Relaxed surfaces of Pr4As3 (I-43d)

Miller indices refer to the conventional cell with roughly a = 9.1 Å. A slab's termination, or an adsorbate's site, needn't be the most stable one. Unless it was free, the lattice is the bulk crystal's, which may come from another functional.

A (211) slab (18 As and 24 Pr atoms), relaxed in r2SCAN+rVV10 with the first 18 atoms held:
42
Lattice="7.8508 0 0 0 12.8202 0 0 0 26.2896" pbc="T T F"
Pr 3.577 0 11.108
Pr 7.503 6.41 11.108
Pr 4.886 8.762 11.481
Pr 0.96 10.468 11.481
Pr 2.353 3.205 11.973
Pr 6.278 3.205 11.973
As 0.654 0.801 12.436
As 4.58 5.609 12.436
Pr 2.269 7.263 13.331
Pr 6.194 11.967 13.331
As 7.197 8.814 13.361
As 3.271 10.416 13.361
As 4.58 1.603 13.824
As 0.654 4.808 13.824
Pr 2.269 0 14.809
Pr 6.194 6.41 14.809
Pr 7.503 2.352 15.182
Pr 3.577 4.058 15.182
Pr 2.315 2.033 8.009
Pr 6.241 4.377 8.009
Pr 7.659 9.47 8.442
Pr 3.733 9.761 8.442
As 5.705 7.27 8.705
As 1.78 11.96 8.705
As 4.578 2.523 9.642
As 0.653 3.887 9.642
Pr 7.345 0.823 9.719
Pr 3.42 5.588 9.719
As 1.955 8.097 10.096
As 5.88 11.133 10.096
Pr 1.061 9.54 15.937
Pr 4.986 9.691 15.937
As 3.2 7.136 16.128
As 7.125 12.094 16.128
Pr 4.775 0.995 16.988
Pr 0.85 5.416 16.988
As 2.019 2.42 17.078
As 5.944 3.99 17.078
As 7.018 7.892 17.471
As 3.093 11.339 17.471
Pr 0.932 0.113 18.274
Pr 4.857 6.297 18.274

A (211) slab (36 As and 48 Pr atoms), relaxed in r2SCAN+rVV10 with the first 32 atoms held:
84
Lattice="7.8508 0 0 0 25.6405 0 0 0 26.6627" pbc="T T F"
Pr 4.886 8.762 11.481
Pr 0.96 10.468 11.481
Pr 4.886 21.582 11.481
Pr 0.96 23.288 11.481
Pr 2.353 3.205 11.973
Pr 6.278 3.205 11.973
Pr 2.353 16.025 11.973
Pr 6.278 16.025 11.973
As 0.654 0.801 12.436
As 4.58 5.609 12.436
As 0.654 13.622 12.436
As 4.58 18.429 12.436
Pr 2.269 7.263 13.331
Pr 6.194 11.967 13.331
Pr 2.269 20.083 13.331
Pr 6.194 24.788 13.331
As 7.197 8.814 13.361
As 3.271 10.416 13.361
As 7.197 21.634 13.361
As 3.271 23.237 13.361
As 4.58 1.603 13.824
As 0.654 4.808 13.824
As 4.58 14.423 13.824
As 0.654 17.628 13.824
Pr 2.269 0 14.809
Pr 6.194 6.41 14.809
Pr 2.269 12.82 14.809
Pr 6.194 19.23 14.809
Pr 7.503 2.352 15.182
Pr 3.577 4.058 15.182
Pr 7.503 15.172 15.182
Pr 3.577 16.878 15.182
Pr 2.338 2.024 7.981
Pr 6.264 4.381 7.989
Pr 7.709 9.423 8.407
Pr 3.756 9.667 8.387
Pr 7.669 22.387 8.386
Pr 3.768 22.627 8.409
As 5.719 7.262 8.693
As 1.733 11.784 8.708
As 5.651 20.27 8.718
As 1.791 24.793 8.707
As 4.602 2.531 9.615
As 0.684 3.873 9.612
Pr 7.567 13.763 9.567
Pr 3.629 18.288 9.561
Pr 7.364 0.849 9.72
Pr 3.449 5.559 9.718
As 4.564 15.343 9.764
As 0.645 16.714 9.759
As 5.906 11.178 10.036
As 1.975 20.871 10.034
As 1.981 8.081 10.11
As 5.912 23.965 10.113
Pr 3.581 12.851 10.817
Pr 7.508 19.197 10.808
Pr 3.628 0.025 11.045
Pr 7.547 6.374 11.052
Pr 4.876 9.519 15.685
Pr 0.954 9.711 15.685
Pr 1.059 22.367 15.939
Pr 4.987 22.517 15.943
As 3.216 19.965 16.119
As 7.133 24.916 16.13
As 3.135 7.126 16.197
As 7.06 12.102 16.19
Pr 4.781 0.994 16.988
Pr 0.829 5.311 17.046
Pr 4.758 13.922 17.029
As 1.993 15.208 17.044
Pr 0.865 18.246 16.967
As 2.034 2.402 17.073
As 5.922 4.015 17.059
As 5.956 16.841 17.063
As 7.185 7.971 17.514
As 3.26 11.262 17.511
As 7.023 20.714 17.467
As 3.097 24.158 17.478
Pr 0.936 0.108 18.281
Pr 4.86 19.131 18.282
Pr 4.902 6.381 18.365
Pr 0.979 12.847 18.364
Pr 2.148 8.744 18.636
Pr 6.073 10.49 18.636

A (100) slab (18 As and 24 Pr atoms), relaxed in r2SCAN+rVV10 with the first 17 atoms held:
42
Lattice="9.0653 0 0 0 9.0653 0 0 0 28.6279" pbc="T T F"
Pr 0.603 0.603 11.783
Pr 8.462 3.93 11.783
As 0 6.799 12.313
Pr 2.869 6.196 12.843
Pr 6.196 7.402 12.843
As 3.399 0 13.446
As 5.666 4.533 13.446
Pr 6.196 1.663 14.049
Pr 2.869 2.869 14.049
As 0 2.266 14.579
Pr 8.462 5.136 15.109
Pr 0.603 8.462 15.109
As 2.266 5.666 15.712
As 6.799 7.932 15.712
Pr 5.136 5.136 16.315
Pr 3.93 8.462 16.315
As 4.533 2.266 16.845
As 4.533 2.266 8.046
Pr 7.332 1.85 8.372
Pr 1.733 2.683 8.372
As 8.317 4.562 8.82
As 0.749 9.036 8.82
Pr 1.688 6.302 9.616
Pr 7.378 7.295 9.616
As 4.533 6.799 10.199
Pr 3.955 0.538 10.472
Pr 5.111 3.995 10.472
As 6.788 1.176 11.163
As 2.278 3.357 11.163
Pr 7.43 1.676 17.392
Pr 1.635 2.857 17.392
As 7.967 4.586 17.988
As 1.098 9.012 17.988
Pr 1.738 6.133 18.625
Pr 7.328 7.465 18.625
As 4.533 6.799 18.98
Pr 4.01 0.57 19.535
Pr 5.056 3.963 19.535
As 6.722 1.411 20.351
As 2.344 3.122 20.351
Pr 0.467 0.719 20.653
Pr 8.598 3.814 20.653

A (110) slab (12 As and 16 Pr atoms), relaxed in r2SCAN+rVV10 with the first 11 atoms held:
28
Lattice="7.8508 0 0 -2.6169 7.4018 0 0 0 27.6307" pbc="T T F"
Pr -0.348 5.059 11.735
As 3.271 0.463 11.786
Pr 4.886 2.835 12.588
Pr 3.577 6.536 12.588
Pr 0.96 1.358 13.441
As 1.963 4.163 13.389
As -1.963 5.551 14.19
Pr 0.96 6.909 14.94
As 5.888 1.388 14.991
Pr -0.264 3.701 15.793
Pr 3.662 3.701 15.793
As 3.49 1.797 8.003
Pr 6.027 3.304 8.542
As 0.449 5.115 8.719
Pr -1.343 7.398 9.238
Pr 2.38 7.209 9.401
Pr 2.258 3.288 10.097
As 4.636 5.132 10.246
As 7.192 1.792 10.845
Pr 4.868 6.924 16.61
As 2 1.356 16.66
As 1.942 5.549 17.45
Pr 4.986 1.319 18.173
As 5.862 4.168 18.164
Pr 0.749 2.838 18.902
Pr -0.455 6.599 18.928
As 7.335 0.335 19.722
Pr 3.655 5.104 19.761

A (310) slab (24 As and 32 Pr atoms), relaxed in r2SCAN+rVV10 with the first 25 atoms held:
56
Lattice="9.0653 0 0 -4.5326 14.3335 0 0 0 26.6915" pbc="T T F"
Pr 0.603 2.104 11.745
As -2.266 7.525 11.722
As 0 11.108 11.722
Pr 3.93 6.785 12.034
Pr 1.663 13.952 12.034
Pr 3.93 3.248 12.126
As 1.133 5.017 12.08
Pr -2.869 10.415 12.126
As 6.799 2.508 12.438
Pr 0.603 7.93 12.415
As 4.533 13.258 12.438
Pr -1.663 13.571 13.178
As 3.399 9.317 13.513
Pr 7.402 5.063 13.849
As 2.266 1.792 14.588
As 4.533 5.375 14.588
Pr 0.603 10.704 14.612
Pr 8.462 1.052 14.901
Pr 6.196 8.219 14.901
As 1.133 13.617 14.947
Pr 1.663 4.681 14.993
Pr 3.93 11.848 14.993
Pr 5.136 2.196 15.282
As 0 7.525 15.305
As -2.266 11.108 15.305
As -1.227 6.597 8.01
Pr 2.766 2.275 8.312
As -0.019 2.573 8.837
Pr 5.192 7.755 8.772
As 2.151 13.17 9.001
As -3.164 10.72 9.141
Pr 1.476 5.457 9.174
Pr 6.25 1.718 9.311
Pr -0.501 8.994 9.301
Pr -0.665 12.595 9.267
As 4.409 4.574 9.413
Pr -4.105 13.654 9.498
As 2.349 8.155 9.73
Pr 7.274 4.968 10.315
As 3.34 0.746 10.662
Pr 2.876 10.775 10.761
Pr 2.868 7.879 16.294
As 7.867 3.569 16.362
Pr -1.696 13.679 16.636
As 2.277 10.491 17.386
Pr 4.993 4.96 17.529
Pr -0.605 9.693 17.638
As 4.567 14 17.643
Pr 1.746 2.551 17.694
Pr -0.616 6.067 17.778
Pr 1.654 13.315 17.751
As 5.902 7.866 17.882
As 2.187 5.438 18.008
Pr 5.115 10.778 18.014
As 4.489 1.613 18.211
Pr 7.321 1.969 18.652
